Relaxed structures from a DFT study of CH3C(C)CC(CH)CH3 adsorbed on Ru(10-11)

They can include metastable forms and reference structures, such as a clean host or a free molecule. Learned potentials proposed many of the starting structures, and made any amorphous part.

A slab (C7H7Ru56), relaxed in rev-vdW-DF2 with the first 28 atoms held:
70
Lattice="9.7555 0 0 -4.8777 9.4871 0 0 0 25" pbc="T T F"
Ru 3.493 0 6
Ru 8.371 1.355 6
Ru 3.493 2.711 6
Ru -1.385 4.066 6
Ru 3.493 5.421 6
Ru -1.385 6.777 6
Ru 3.493 8.132 6
Ru 0.866 0 6.343
Ru 5.743 1.355 6.343
Ru 0.866 2.711 6.343
Ru 5.744 4.066 6.343
Ru 0.866 5.421 6.343
Ru 5.744 6.777 6.343
Ru 0.866 8.132 6.343
Ru 7.241 0 8.058
Ru 2.363 1.355 8.058
Ru 7.241 2.711 8.058
Ru 2.363 4.066 8.058
Ru -2.515 5.421 8.058
Ru 2.363 6.777 8.058
Ru -2.515 8.132 8.058
Ru 4.614 0 8.401
Ru -0.264 1.355 8.401
Ru 4.614 2.711 8.401
Ru -0.264 4.066 8.401
Ru 4.614 5.421 8.401
Ru -0.264 6.777 8.401
Ru 4.614 8.132 8.401
Ru 6.107 1.361 10.133
Ru 1.237 2.725 10.14
Ru 1.208 5.43 10.147
Ru 6.103 6.782 10.139
Ru 1.211 8.146 10.129
Ru 1.244 0.001 10.166
Ru 6.087 4.063 10.162
Ru 8.373 0.017 10.459
Ru 3.476 1.367 10.466
Ru -1.391 2.708 10.488
Ru 3.473 4.088 10.485
Ru -1.416 5.423 10.493
Ru 3.484 6.791 10.485
Ru -1.411 8.127 10.476
Ru 5.016 2.724 12.13
Ru 0.137 4.077 12.142
Ru 5.011 5.418 12.147
Ru 0.105 6.785 12.144
Ru 0.143 9.481 12.113
Ru 0.193 1.358 12.196
Ru 4.979 8.137 12.209
Ru 7.224 4.059 12.427
Ru 2.331 5.453 12.42
Ru -2.53 6.756 12.431
Ru 2.304 8.101 12.447
Ru 7.249 1.389 12.465
Ru 2.374 2.841 12.502
Ru -2.413 9.456 12.534
C 3.641 9.437 13.269
C 3.051 1.566 13.945
C 0.878 0.514 13.981
C 4.652 9.101 14.249
H 4.044 1.668 14.413
C 2.127 0.723 14.642
H 3.458 7.693 15.328
C 4.4 8.245 15.46
H 5.201 7.51 15.626
C 2.514 0.048 15.935
H -2.584 8.459 15.917
H 3.588 0.174 16.124
H 4.314 8.872 16.364
H 1.96 0.492 16.778

A slab (C7H7Ru56), relaxed in rev-vdW-DF2 with the first 28 atoms held:
70
Lattice="9.7555 0 0 -4.8777 9.4871 0 0 0 25" pbc="T T F"
Ru 3.493 0 6
Ru 8.371 1.355 6
Ru 3.493 2.711 6
Ru -1.385 4.066 6
Ru 3.493 5.421 6
Ru -1.385 6.777 6
Ru 3.493 8.132 6
Ru 0.866 0 6.343
Ru 5.743 1.355 6.343
Ru 0.866 2.711 6.343
Ru 5.744 4.066 6.343
Ru 0.866 5.421 6.343
Ru 5.744 6.777 6.343
Ru 0.866 8.132 6.343
Ru 7.241 0 8.058
Ru 2.363 1.355 8.058
Ru 7.241 2.711 8.058
Ru 2.363 4.066 8.058
Ru -2.515 5.421 8.058
Ru 2.363 6.777 8.058
Ru -2.515 8.132 8.058
Ru 4.614 0 8.401
Ru -0.264 1.355 8.401
Ru 4.614 2.711 8.401
Ru -0.264 4.066 8.401
Ru 4.614 5.421 8.401
Ru -0.264 6.777 8.401
Ru 4.614 8.132 8.401
Ru 6.104 1.367 10.144
Ru 1.215 2.715 10.144
Ru 1.247 5.42 10.111
Ru 1.228 0.004 10.156
Ru 6.084 4.079 10.161
Ru 6.109 6.788 10.168
Ru 1.247 8.139 10.162
Ru 8.351 0.004 10.486
Ru 3.476 1.372 10.46
Ru 8.346 2.724 10.495
Ru 3.482 4.068 10.491
Ru -1.407 5.426 10.478
Ru 3.489 6.788 10.484
Ru -1.409 8.137 10.476
Ru 0.132 1.361 12.15
Ru 5.012 2.72 12.143
Ru 0.131 4.073 12.131
Ru 0.147 6.725 12.137
Ru 4.995 0.061 12.153
Ru 4.983 5.409 12.153
Ru 4.999 8.115 12.191
Ru 7.246 1.405 12.429
Ru 2.333 2.724 12.419
Ru 7.227 4.049 12.424
Ru 2.349 5.375 12.412
Ru 2.361 0.106 12.483
Ru -2.468 6.719 12.533
Ru 2.348 8.144 12.54
C 0.534 8.081 13.544
C 5.683 7.246 13.941
C -1.883 8.307 13.93
C -0.507 8.712 14.28
H 5.006 6.562 14.486
C -2.833 7.5 14.626
C 4.614 0.084 15.496
H 5.615 0.535 15.456
H 3.865 0.886 15.57
C -2.492 6.822 15.927
H -1.427 6.552 15.964
H 6.664 5.911 16.065
H -0.329 8.955 16.409
H -2.702 7.501 16.77

A slab (C7H7Ru56), relaxed in rev-vdW-DF2 with the first 28 atoms held:
70
Lattice="9.7555 0 0 -4.8777 9.4871 0 0 0 25" pbc="T T F"
Ru 3.493 0 6
Ru 8.371 1.355 6
Ru 3.493 2.711 6
Ru -1.385 4.066 6
Ru 3.493 5.421 6
Ru -1.385 6.777 6
Ru 3.493 8.132 6
Ru 0.866 0 6.343
Ru 5.743 1.355 6.343
Ru 0.866 2.711 6.343
Ru 5.744 4.066 6.343
Ru 0.866 5.421 6.343
Ru 5.744 6.777 6.343
Ru 0.866 8.132 6.343
Ru 7.241 0 8.058
Ru 2.363 1.355 8.058
Ru 7.241 2.711 8.058
Ru 2.363 4.066 8.058
Ru -2.515 5.421 8.058
Ru 2.363 6.777 8.058
Ru -2.515 8.132 8.058
Ru 4.614 0 8.401
Ru -0.264 1.355 8.401
Ru 4.614 2.711 8.401
Ru -0.264 4.066 8.401
Ru 4.614 5.421 8.401
Ru -0.264 6.777 8.401
Ru 4.614 8.132 8.401
Ru 1.23 0.001 10.134
Ru 1.233 5.422 10.118
Ru 6.087 6.788 10.143
Ru 6.106 1.361 10.162
Ru 1.209 2.704 10.159
Ru 6.09 4.077 10.154
Ru 1.243 8.129 10.161
Ru 8.347 0.007 10.467
Ru 3.48 1.359 10.483
Ru 8.341 2.723 10.486
Ru 3.464 4.066 10.492
Ru -1.41 5.43 10.474
Ru 3.472 6.771 10.48
Ru -1.394 8.149 10.456
Ru 0.143 1.37 12.137
Ru 5.007 2.738 12.138
Ru 0.126 4.071 12.132
Ru 5.021 8.117 12.122
Ru 5.026 0.042 12.229
Ru 5.007 5.445 12.15
Ru 0.097 6.746 12.159
Ru 2.345 0.029 12.434
Ru 2.337 2.72 12.426
Ru 7.211 4.097 12.424
Ru 2.314 5.418 12.416
Ru 7.277 1.5 12.497
Ru -2.528 6.774 12.499
Ru 2.423 8.078 12.566
C -1.088 8.051 13.29
C 8.14 0.195 13.834
C 1.05 8.809 14.016
H 9.165 0.244 14.257
C -0.326 8.698 14.334
C 2.298 9.009 14.656
H 2.884 0.069 15.398
C -0.928 9.336 15.557
H 4.471 0.781 15.821
C 2.614 8.427 16.006
H 3.667 8.118 16.06
H 1.978 7.557 16.223
H -0.848 8.639 16.409
H 2.439 9.185 16.789

A slab (C7H7Ru56), relaxed in rev-vdW-DF2 with the first 28 atoms held:
70
Lattice="9.7555 0 0 -4.8777 9.4871 0 0 0 25" pbc="T T F"
Ru 3.493 0 6
Ru 8.371 1.355 6
Ru 3.493 2.711 6
Ru -1.385 4.066 6
Ru 3.493 5.421 6
Ru -1.385 6.777 6
Ru 3.493 8.132 6
Ru 0.866 0 6.343
Ru 5.743 1.355 6.343
Ru 0.866 2.711 6.343
Ru 5.744 4.066 6.343
Ru 0.866 5.421 6.343
Ru 5.744 6.777 6.343
Ru 0.866 8.132 6.343
Ru 7.241 0 8.058
Ru 2.363 1.355 8.058
Ru 7.241 2.711 8.058
Ru 2.363 4.066 8.058
Ru -2.515 5.421 8.058
Ru 2.363 6.777 8.058
Ru -2.515 8.132 8.058
Ru 4.614 0 8.401
Ru -0.264 1.355 8.401
Ru 4.614 2.711 8.401
Ru -0.264 4.066 8.401
Ru 4.614 5.421 8.401
Ru -0.264 6.777 8.401
Ru 4.614 8.132 8.401
Ru 1.258 0.029 10.117
Ru 6.091 1.348 10.146
Ru 1.219 2.715 10.133
Ru 1.204 5.432 10.147
Ru 1.226 8.134 10.121
Ru 6.092 4.059 10.159
Ru 6.12 6.786 10.157
Ru -1.387 8.153 10.442
Ru 3.472 1.367 10.48
Ru 8.341 2.706 10.514
Ru 3.477 4.082 10.491
Ru -1.423 5.415 10.489
Ru 3.469 6.771 10.48
Ru 3.48 9.481 10.462
Ru 4.98 2.676 12.149
Ru 0.126 4.07 12.146
Ru 0.116 6.803 12.139
Ru 5.032 8.139 12.143
Ru 0.151 9.465 12.126
Ru 0.121 1.33 12.226
Ru 4.994 5.412 12.199
Ru 2.314 2.693 12.421
Ru 7.23 4.034 12.445
Ru 2.296 5.392 12.418
Ru -2.482 9.485 12.422
Ru 7.222 1.411 12.49
Ru -2.494 6.764 12.512
Ru 2.409 8.082 12.549
C 8.563 0.127 13.35
C 4.363 7.486 13.909
C 6.157 5.81 13.959
C 4.823 6.196 14.376
C 3.573 8.578 14.386
H 6.609 5.009 14.59
H 3.02 5.462 15.339
H 4.443 4.406 15.528
C 4.112 5.453 15.485
H 7.076 0.098 15.684
C 2.93 8.766 15.729
H 2.416 7.854 16.066
H 4.325 5.93 16.458
H 3.695 9.029 16.48
